Relaxed surfaces of CaSiO3 (C2/c)

Miller indices refer to the conventional cell with roughly a = 6.8 Å, b = 11.9 Å, c = 19.6 Å, beta = 90.7°. A slab's termination, or an adsorbate's site, needn't be the most stable one. Unless it was free, the lattice is the bulk crystal's, which may come from another functional.

A (112) slab (36 Ca, 108 O and 36 Si atoms), relaxed in r2SCAN with the first 110 atoms held:
180
Lattice="6.8358 0 0 0.0924 22.9843 0 0 0 32.8411" pbc="T T F"
Si 2.92 10.579 11.793
O 6.223 10.556 11.819
O 4.81 3.022 11.85
O 1.113 14.558 12.103
O 3.14 16.159 12.102
Ca 3.565 7.427 12.243
Ca 6.89 18.961 12.175
Si 1.487 16.089 12.28
O 2.213 11.811 12.498
Si 4.157 4.267 12.606
O 2.457 19.829 12.551
O 5.894 0.226 12.65
O 0.854 4.312 12.68
O 3.911 9.901 12.944
O 5.909 8.269 12.986
Ca 0.184 12.693 13.01
Ca 3.48 1.147 13.131
Si 5.56 9.808 13.151
O 4.907 5.475 13.311
O 4.612 13.558 13.409
O 1.144 17.041 13.514
O 1.145 2.012 13.82
O 3.169 3.617 13.778
Si 2.15 20.77 13.803
Ca 0.057 6.424 13.878
Ca 3.613 17.889 13.923
Si 1.519 3.544 13.997
O 0.501 20.696 14.022
O 2.525 22.301 13.98
O 2.526 7.272 14.286
O 5.893 10.755 14.391
O 5.598 18.838 14.489
Si 4.946 14.505 14.65
Ca 0.098 0.182 14.669
Ca 3.486 11.621 14.79
O 4.597 16.044 14.815
O 6.595 14.412 14.856
O 4.519 1.103 15.15
O 2.815 20.002 15.12
O 1.213 4.484 15.249
Si 6.348 20.046 15.194
O 1.456 12.502 15.302
Si 2.182 8.224 15.52
Ca 3.615 5.352 15.625
Ca 0.105 16.886 15.557
O 0.53 8.154 15.699
O 2.557 9.755 15.697
O 5.696 21.291 15.95
Si 0.75 13.734 16.008
O 4.283 13.757 15.981
O 5.64 6.264 16.108
O 2.524 17.679 16.233
O 0.534 19.334 16.299
Si 4.911 2.004 16.395
Ca 0.131 10.61 16.421
Si 2.187 19.215 16.446
Ca 3.595 22.102 16.421
O 6.563 1.885 16.542
O 4.573 3.54 16.608
O 1.457 14.955 16.733
Si 6.347 7.485 16.833
O 2.814 7.462 16.86
O 1.494 22.913 16.891
O 4.541 11.464 17.144
O 6.567 13.065 17.142
Ca 3.482 15.868 17.216
Ca 0.157 4.334 17.284
Si 4.915 12.996 17.321
O 5.641 8.718 17.539
Si 0.749 1.174 17.647
O 5.885 16.735 17.592
O 4.282 1.218 17.721
O 2.578 20.117 17.691
O 2.501 5.175 18.026
O 0.502 6.807 17.985
Ca 3.611 9.599 18.051
Si 2.151 6.714 18.191
Ca 0.164 21.037 18.172
O 1.499 2.381 18.352
O 1.204 10.464 18.45
O 4.571 13.948 18.555
O 6.597 0.524 18.819
Si 5.578 17.676 18.844
Ca 3.484 3.331 18.918
O 4.664 21.903 18.861
Si 4.947 0.45 19.038
Ca 0.204 14.795 18.963
O 5.953 19.207 19.021
O 3.928 17.602 19.063
O 5.954 4.178 19.327
O 2.485 7.662 19.432
O 2.19 15.744 19.53
Si 1.537 11.412 19.69
Ca 3.617 20.073 19.71
Ca 0.078 8.527 19.831
O 3.186 11.318 19.897
O 1.188 12.951 19.855
O 6.243 16.908 20.161
Si 2.94 16.952 20.235
O 1.203 20.993 20.191
O 4.64 1.391 20.29
O 4.884 9.408 20.343
Si 5.61 5.13 20.561
Ca 3.532 13.792 20.598
Ca 0.207 2.258 20.666
O 3.957 5.06 20.74
O 5.984 6.662 20.738
Si 4.177 10.641 21.048
O 0.874 10.664 21.022
O 2.287 18.197 20.991
O 6.076 22.735 7.639
O 1.053 16.293 8.552
Si 5.418 0.76 8.702
Ca 0.231 21.085 8.904
O 3.754 0.619 8.954
O 5.592 2.334 8.964
O 6.039 10.138 9.352
Si 1.449 17.474 9.516
O 0.987 19.002 9.472
O 2.169 21.663 9.686
Ca 3.485 2.914 9.764
Ca 6.797 14.831 9.839
O 3.103 17.591 9.833
O 6.122 0.121 10.122
O 1.337 3.979 10.116
Si 2.927 22.972 10.157
O 4.788 15.507 10.332
Si 5.578 11.224 10.394
O 5.993 12.778 10.497
Ca 3.474 19.905 10.605
Ca 0.28 8.606 10.65
O 3.928 11.308 10.691
O 2.177 1.278 10.864
Si 4.1 16.826 10.905
O 0.837 16.916 11.009
Ca 0.049 2.209 11.093
O 5.908 20.746 11.117
O 2.256 9.251 11.213
Si 1.504 5.016 11.296
O 1.033 6.544 11.348
O 3.953 22.376 11.322
Ca 3.687 13.687 11.412
Si 5.602 22.298 11.413
O 3.177 5.094 11.528
O 4.856 18.032 11.638
O 2.241 3.187 21.203
O 3.92 16.126 21.314
Ca 3.41 7.532 21.429
Si 1.587 21.906 21.428
O 6.065 14.675 21.493
Si 5.594 16.203 21.545
O 3.237 21.828 21.519
O 4.841 11.968 21.628
O 1.189 0.473 21.724
Ca 0.212 19.011 21.748
O 6.26 4.304 21.832
Si 2.997 4.393 21.936
O 4.92 19.942 21.977
Ca 3.623 1.315 22.236
O 3.169 9.911 22.15
Ca 6.817 12.614 22.191
O 1.104 8.441 22.344
Si 1.519 9.996 22.447
O 2.309 5.712 22.509
O 5.76 17.241 22.725
O 0.975 21.098 22.719
Si 4.263 21.232 22.684
O 3.994 3.629 23.008
Ca 0.3 6.389 23.002
Ca 3.613 18.306 23.077
O 5.02 22.54 23.155
Si 5.648 3.746 23.325
O 6.11 2.217 23.369
O 1.058 11.081 23.489
Ca 0.03 0.134 23.937
O 1.505 18.886 23.877
O 3.343 20.601 23.887
Si 1.679 20.46 24.139
O 6.044 4.927 24.289
O 1.113 21.469 25.202
